Relaxed structures from a DFT study of B on Si's site next to interstitial C in Si (Fd-3m)

They can include metastable forms, forms that only their symmetry keeps from distorting, and reference structures, such as a clean host or a free molecule. Many lattices were held, and may come from another functional. Learned potentials proposed many of the starting structures, and made any amorphous part.

A supercell with the defect (1 B, 1 C and 215 Si atoms, net moment 1 μB), relaxed in r2SCAN:
217
Lattice="16.3327 0 0 0 0 16.3327 0 -16.3327 0" pbc="T T T"
Si 0.677 -15.654 0.675
Si 6.12 -15.652 0.69
Si 11.581 -15.655 0.672
Si 3.392 -12.929 0.676
Si 8.852 -12.931 0.682
Si 14.296 -12.936 0.67
Si 0.676 -10.223 0.665
Si 6.124 -10.209 0.681
Si 11.572 -10.208 0.681
Si 3.398 -7.489 0.684
Si 8.846 -7.488 0.682
Si 14.294 -7.48 0.674
Si 0.677 -4.762 0.678
Si 6.117 -4.766 0.688
Si 11.577 -4.767 0.681
Si 3.391 -2.041 0.678
Si 8.849 -2.045 0.695
Si 14.295 -2.042 0.676
Si 4.751 -14.289 2.042
Si 10.222 -14.291 2.034
Si 15.652 -14.293 2.04
Si 2.036 -11.569 2.042
Si 7.488 -11.569 2.04
Si 12.938 -11.57 2.036
Si 4.763 -8.847 2.042
Si 10.209 -8.847 2.041
Si 15.653 -8.847 2.041
Si 2.036 -6.124 2.042
Si 7.485 -6.125 2.043
Si 12.936 -6.125 2.046
Si 4.751 -3.402 2.042
Si 10.22 -3.404 2.047
Si 15.652 -3.402 2.044
Si 2.034 -0.679 2.043
Si 7.484 -0.679 2.041
Si 12.937 -0.682 2.041
Si 3.391 -15.651 3.408
Si 14.293 -15.654 3.407
Si 8.85 -15.649 3.388
Si 0.677 -12.932 3.407
Si 6.119 -12.927 3.397
Si 11.577 -12.93 3.401
Si 3.397 -10.205 3.401
Si 8.847 -10.208 3.402
Si 14.294 -10.216 3.41
Si 0.674 -7.471 3.419
Si 6.122 -7.486 3.404
Si 11.571 -7.487 3.402
Si 3.391 -4.763 3.409
Si 8.851 -4.765 3.401
Si 14.293 -4.759 3.413
Si 0.675 -2.039 3.41
Si 6.122 -2.042 3.394
Si 11.58 -2.041 3.41
Si 7.493 -14.284 4.747
Si 10.198 -0.681 4.749
Si 2.031 -14.293 4.776
Si 12.932 -14.293 4.768
Si 4.76 -11.564 4.76
Si 10.214 -11.566 4.759
Si 15.645 -11.588 4.783
Si 2.036 -8.845 4.765
Si 7.486 -8.845 4.763
Si 12.936 -8.843 4.764
Si 4.758 -6.125 4.763
Si 10.212 -6.125 4.763
Si 15.658 -6.088 4.801
Si 2.037 -3.396 4.775
Si 7.481 -3.405 4.753
Si 12.942 -3.397 4.784
Si 4.773 -0.674 4.752
Si 15.649 -0.68 4.777
Si 0.673 -15.658 6.147
Si 6.139 -15.647 6.108
Si 11.54 -15.642 6.107
Si 3.402 -12.928 6.123
Si 8.841 -12.92 6.115
Si 0.676 -10.211 6.128
Si 6.117 -10.201 6.123
Si 11.577 -10.209 6.123
Si 3.39 -7.479 6.126
Si 8.851 -7.488 6.124
Si 14.292 -7.476 6.131
Si 6.128 -4.769 6.119
Si 11.567 -4.762 6.127
Si 3.428 -2.046 6.111
Si 8.837 -2.042 6.112
Si 14.298 -12.969 6.163
Si 0.668 -4.695 6.194
Si 14.291 -2.025 6.16
Si 4.799 -14.271 7.465
Si 10.191 -14.282 7.478
Si 2.032 -11.579 7.488
Si 7.491 -11.553 7.479
Si 12.932 -11.574 7.487
Si 4.751 -8.845 7.486
Si 10.22 -8.842 7.484
Si 15.651 -8.845 7.487
Si 2.036 -6.112 7.493
Si 7.482 -6.135 7.483
Si 12.942 -6.105 7.492
Si 4.777 -3.406 7.482
Si 10.18 -3.414 7.474
Si 2.107 -0.654 7.461
Si 7.486 -0.679 7.478
Si 12.858 -0.689 7.468
Si 15.624 -14.363 7.558
Si 15.68 -3.278 7.611
Si 3.461 -15.633 8.825
Si 8.836 -15.646 8.843
Si 6.138 -12.914 8.841
Si 11.54 -12.911 8.839
Si 3.391 -10.21 8.847
Si 8.848 -10.195 8.844
Si 14.294 -10.213 8.848
Si 0.674 -7.479 8.85
Si 6.122 -7.495 8.847
Si 11.58 -7.479 8.848
Si 3.427 -4.778 8.843
Si 8.837 -4.777 8.847
Si 11.517 -2.052 8.838
Si 6.135 -2.046 8.843
Si 14.162 -15.707 8.902
Si 0.676 -12.953 8.852
Si 14.291 -4.73 8.864
Si 0.836 -1.913 8.974
Si 2.108 -14.269 10.18
Si 7.485 -14.282 10.206
Si 12.86 -14.272 10.217
Si 4.773 -11.557 10.201
Si 10.197 -11.556 10.209
Si 15.653 -11.582 10.206
Si 2.034 -8.845 10.209
Si 7.485 -8.847 10.207
Si 12.936 -8.848 10.207
Si 4.773 -6.136 10.213
Si 10.198 -6.138 10.207
Si 15.649 -6.112 10.209
Si 2.107 -3.425 10.234
Si 7.486 -3.41 10.21
Si 12.859 -3.42 10.2
C 0.159 -0.677 10.203
Si 4.785 -0.682 10.206
Si 10.183 -0.679 10.21
B 15.018 -0.682 10.21
Si 0.836 -15.781 11.44
Si 14.166 -1.988 11.518
Si 6.134 -15.65 11.571
Si 11.519 -15.64 11.583
Si 14.295 -12.965 11.551
Si 3.428 -12.917 11.572
Si 8.835 -12.917 11.571
Si 0.677 -10.215 11.568
Si 6.12 -10.198 11.57
Si 11.582 -10.218 11.568
Si 3.391 -7.481 11.57
Si 8.85 -7.501 11.573
Si 14.293 -7.483 11.569
Si 6.139 -4.782 11.575
Si 11.54 -4.783 11.58
Si 0.674 -4.742 11.563
Si 3.461 -2.064 11.589
Si 8.837 -2.047 11.576
Si 15.681 -14.416 12.805
Si 4.776 -14.289 12.932
Si 10.179 -14.277 12.944
Si 2.04 -11.58 12.923
Si 7.479 -11.558 12.932
Si 12.946 -11.59 12.923
Si 10.222 -8.855 12.93
Si 4.751 -8.845 12.931
Si 15.653 -8.848 12.929
Si 2.03 -6.111 12.928
Si 7.493 -6.141 12.936
Si 12.932 -6.121 12.929
Si 4.799 -3.423 12.949
Si 10.192 -3.411 12.94
Si 15.626 -3.332 12.86
Si 2.108 -0.707 12.95
Si 7.485 -0.681 12.938
Si 12.861 -0.671 12.95
Si 0.673 -13 14.221
Si 3.428 -15.651 14.305
Si 8.835 -15.651 14.304
Si 14.295 -15.67 14.259
Si 6.126 -12.925 14.296
Si 11.571 -12.933 14.289
Si 3.392 -10.212 14.292
Si 8.851 -10.207 14.292
Si 14.296 -10.22 14.286
Si 0.677 -7.482 14.289
Si 6.119 -7.492 14.294
Si 11.577 -7.489 14.293
Si 3.402 -4.766 14.294
Si 8.842 -4.775 14.303
Si 14.298 -4.728 14.254
Si 11.54 -2.051 14.311
Si 0.677 -2.036 14.269
Si 6.138 -2.048 14.308
Si 2.04 -14.298 15.641
Si 12.945 -14.298 15.632
Si 15.664 -11.607 15.614
Si 15.646 -6.105 15.634
Si 2.032 -3.4 15.641
Si 12.932 -3.401 15.648
Si 15.653 -0.682 15.64
Si 7.479 -14.288 15.662
Si 4.759 -11.567 15.654
Si 10.213 -11.57 15.651
Si 12.938 -8.853 15.651
Si 2.036 -8.846 15.652
Si 7.486 -8.849 15.652
Si 4.76 -6.128 15.656
Si 10.214 -6.131 15.656
Si 7.492 -3.41 15.668
Si 4.773 -0.687 15.663
Si 10.196 -0.679 15.665

A supercell with the defect (1 B, 1 C and 63 Si atoms, net moment 1 μB), relaxed in r2SCAN:
65
Lattice="10.8884 0 0 0 0 10.8885 0 -10.8885 0" pbc="T T T"
Si 6.28 -10.335 0.555
Si 3.29 -1.993 0.632
Si 0.641 -10.194 0.698
Si 3.413 -7.518 0.668
Si 8.844 -7.465 0.691
Si 0.684 -4.796 0.695
Si 6.11 -4.749 0.678
Si 8.895 -2.07 0.709
Si 4.801 -8.957 1.932
Si 2.069 -6.144 2.042
Si 7.466 -6.117 2.041
Si 4.736 -3.343 1.983
Si 10.187 -8.831 2.059
Si 10.236 -3.429 2.068
Si 1.987 -0.668 2.061
Si 7.54 -0.71 2.064
Si 3.414 -10.22 3.377
Si 8.843 -10.204 3.426
Si 0.687 -7.485 3.405
Si 6.11 -7.529 3.361
Si 8.833 -4.772 3.411
Si 3.417 -4.749 3.386
Si 0.684 -2.056 3.435
Si 6.11 -2.038 3.39
Si 2.066 -8.846 4.746
Si 7.466 -8.848 4.769
Si 4.769 -6.126 4.765
Si 10.209 -6.125 4.763
Si 2.068 -3.405 4.782
Si 7.466 -3.403 4.757
Si 4.762 -0.68 4.765
Si 10.209 -0.677 4.762
Si 0.681 -10.197 6.096
Si 6.108 -10.211 6.143
Si 3.415 -7.509 6.146
Si 8.83 -7.478 6.118
Si 0.685 -4.767 6.123
Si 8.846 -2.052 6.103
Si 6.107 -4.722 6.169
Si 3.411 -2.03 6.156
Si 10.234 -8.818 7.457
Si 2.066 -6.108 7.482
Si 7.465 -6.129 7.488
Si 10.188 -3.419 7.47
Si 1.981 -0.692 7.465
Si 7.542 -0.649 7.455
Si 4.727 -8.911 7.55
Si 4.8 -3.291 7.597
Si 8.894 -10.183 8.821
Si 0.682 -7.458 8.835
Si 8.845 -4.787 8.844
Si 0.64 -2.058 8.835
Si 3.275 -10.267 8.904
Si 6.108 -7.503 8.851
Si 3.412 -4.738 8.857
Si 6.282 -1.915 8.973
Si 1.984 -8.827 10.219
Si 7.541 -8.817 10.176
Si 4.761 -6.123 10.208
Si 10.21 -6.125 10.205
Si 1.987 -3.423 10.195
Si 7.541 -3.425 10.237
B 4.14 -0.686 10.211
C 5.613 -0.666 10.193
Si 10.204 -0.679 10.208

A supercell with the defect (1 B, 1 C and 63 Si atoms, net moment 1 μB), relaxed in HSE06:
65
Lattice="10.8884 0 0 0 0 10.8885 0 -10.8885 0" pbc="T T T"
Si 6.28 -10.335 0.555
Si 3.29 -1.994 0.633
Si 0.641 -10.195 0.698
Si 3.413 -7.518 0.668
Si 8.845 -7.466 0.691
Si 0.684 -4.796 0.695
Si 6.11 -4.75 0.678
Si 8.895 -2.07 0.709
Si 4.802 -8.956 1.932
Si 2.069 -6.144 2.042
Si 7.467 -6.117 2.041
Si 4.736 -3.343 1.983
Si 10.188 -8.831 2.058
Si 10.237 -3.429 2.068
Si 1.988 -0.668 2.061
Si 7.54 -0.711 2.064
Si 3.414 -10.22 3.377
Si 8.843 -10.204 3.426
Si 0.686 -7.485 3.405
Si 6.11 -7.529 3.362
Si 8.833 -4.772 3.412
Si 3.417 -4.749 3.386
Si 0.684 -2.056 3.435
Si 6.11 -2.039 3.39
Si 2.066 -8.845 4.745
Si 7.466 -8.847 4.769
Si 4.769 -6.126 4.764
Si 10.21 -6.125 4.763
Si 2.069 -3.405 4.781
Si 7.466 -3.402 4.757
Si 4.762 -0.68 4.764
Si 10.209 -0.678 4.762
Si 0.68 -10.197 6.096
Si 6.108 -10.211 6.143
Si 3.414 -7.509 6.146
Si 8.831 -7.478 6.118
Si 0.685 -4.767 6.123
Si 8.846 -2.052 6.103
Si 6.107 -4.722 6.17
Si 3.411 -2.03 6.156
Si 4.727 -8.91 7.549
Si 10.234 -8.818 7.457
Si 2.066 -6.107 7.481
Si 7.466 -6.129 7.487
Si 10.188 -3.419 7.47
Si 1.982 -0.692 7.464
Si 7.542 -0.65 7.455
Si 4.8 -3.291 7.597
Si 8.893 -10.183 8.821
Si 0.681 -7.458 8.835
Si 8.846 -4.788 8.844
Si 0.64 -2.058 8.835
Si 3.274 -10.266 8.902
Si 6.108 -7.503 8.851
Si 3.411 -4.739 8.858
Si 6.282 -1.916 8.973
Si 1.984 -8.826 10.218
Si 7.541 -8.817 10.177
Si 4.761 -6.123 10.207
Si 10.21 -6.125 10.206
Si 1.987 -3.422 10.195
Si 7.541 -3.425 10.238
B 4.14 -0.685 10.211
C 5.612 -0.666 10.193
Si 10.204 -0.679 10.208

A supercell with the defect (1 B, 1 C and 63 Si atoms, net moment 1 μB), relaxed in PBEsol:
65
Lattice="10.8884 0 0 0 0 10.8885 0 -10.8885 0" pbc="T T T"
Si 6.283 -10.335 0.551
Si 3.292 -1.992 0.631
Si 0.638 -10.193 0.699
Si 3.414 -7.52 0.668
Si 8.844 -7.462 0.694
Si 0.687 -4.798 0.697
Si 6.107 -4.748 0.679
Si 8.896 -2.071 0.709
Si 4.805 -8.962 1.926
Si 2.071 -6.147 2.043
Si 7.463 -6.115 2.042
Si 4.733 -3.342 1.983
Si 10.185 -8.83 2.062
Si 10.238 -3.431 2.069
Si 1.986 -0.663 2.062
Si 7.539 -0.712 2.066
Si 3.417 -10.218 3.376
Si 8.841 -10.205 3.428
Si 0.686 -7.485 3.407
Si 6.106 -7.531 3.357
Si 8.833 -4.772 3.412
Si 3.419 -4.75 3.386
Si 0.687 -2.059 3.436
Si 6.108 -2.038 3.39
Si 2.069 -8.845 4.745
Si 7.462 -8.846 4.769
Si 4.77 -6.128 4.766
Si 10.209 -6.125 4.764
Si 2.071 -3.407 4.783
Si 7.464 -3.404 4.755
Si 4.761 -0.68 4.766
Si 10.212 -0.676 4.762
Si 0.683 -10.195 6.095
Si 6.105 -10.208 6.144
Si 3.416 -7.512 6.15
Si 8.827 -7.477 6.118
Si 0.685 -4.767 6.123
Si 8.846 -2.056 6.1
Si 6.103 -4.718 6.171
Si 3.412 -2.03 6.158
Si 7.544 -0.646 7.449
Si 10.235 -8.816 7.454
Si 2.068 -6.106 7.48
Si 7.461 -6.129 7.487
Si 10.186 -3.422 7.47
Si 1.979 -0.693 7.464
Si 4.723 -8.916 7.556
Si 4.804 -3.286 7.601
Si 8.895 -10.182 8.82
Si 0.685 -7.457 8.833
Si 6.104 -7.503 8.85
Si 8.843 -4.79 8.844
Si 0.638 -2.058 8.835
Si 3.274 -10.273 8.909
Si 3.415 -4.737 8.855
Si 6.284 -1.912 8.972
Si 1.982 -8.827 10.22
Si 7.543 -8.812 10.173
Si 4.761 -6.123 10.208
Si 10.212 -6.126 10.203
Si 1.986 -3.423 10.191
Si 7.539 -3.427 10.238
B 4.145 -0.688 10.213
C 5.619 -0.66 10.186
Si 10.203 -0.679 10.208

A supercell with the defect (1 B, 1 C and 63 Si atoms, net moment 1 μB), relaxed in RPBE:
65
Lattice="10.8884 0 0 0 0 10.8885 0 -10.8885 0" pbc="T T T"
Si 6.283 -10.331 0.557
Si 3.289 -1.994 0.633
Si 0.639 -10.193 0.698
Si 3.415 -7.519 0.668
Si 8.844 -7.462 0.693
Si 0.686 -4.798 0.696
Si 6.107 -4.748 0.679
Si 8.896 -2.07 0.709
Si 4.805 -8.958 1.93
Si 2.071 -6.146 2.043
Si 7.463 -6.116 2.042
Si 4.733 -3.342 1.983
Si 10.185 -8.83 2.061
Si 10.237 -3.431 2.069
Si 1.986 -0.665 2.063
Si 7.54 -0.712 2.067
Si 3.417 -10.218 3.376
Si 8.842 -10.204 3.428
Si 0.687 -7.485 3.406
Si 6.106 -7.529 3.36
Si 8.833 -4.772 3.411
Si 3.419 -4.749 3.386
Si 0.686 -2.058 3.436
Si 6.108 -2.038 3.39
Si 2.069 -8.845 4.745
Si 7.462 -8.846 4.769
Si 4.769 -6.127 4.766
Si 10.209 -6.125 4.763
Si 2.071 -3.407 4.783
Si 7.464 -3.404 4.756
Si 4.761 -0.68 4.765
Si 10.211 -0.677 4.762
Si 0.683 -10.195 6.094
Si 6.106 -10.208 6.143
Si 3.417 -7.511 6.148
Si 8.828 -7.477 6.118
Si 0.686 -4.767 6.123
Si 8.847 -2.055 6.1
Si 6.104 -4.72 6.17
Si 3.413 -2.03 6.157
Si 7.545 -0.647 7.45
Si 10.235 -8.816 7.455
Si 2.068 -6.107 7.481
Si 7.462 -6.13 7.487
Si 10.187 -3.422 7.47
Si 1.98 -0.693 7.463
Si 4.723 -8.914 7.554
Si 4.805 -3.289 7.599
Si 8.895 -10.182 8.82
Si 0.684 -7.457 8.833
Si 8.844 -4.79 8.843
Si 0.638 -2.058 8.834
Si 3.272 -10.269 8.905
Si 6.105 -7.504 8.85
Si 3.415 -4.737 8.855
Si 6.285 -1.917 8.969
Si 1.982 -8.826 10.22
Si 7.543 -8.814 10.175
Si 4.761 -6.123 10.208
Si 10.211 -6.126 10.204
Si 1.986 -3.424 10.192
Si 7.541 -3.428 10.238
B 4.138 -0.687 10.212
C 5.616 -0.662 10.189
Si 10.204 -0.679 10.208
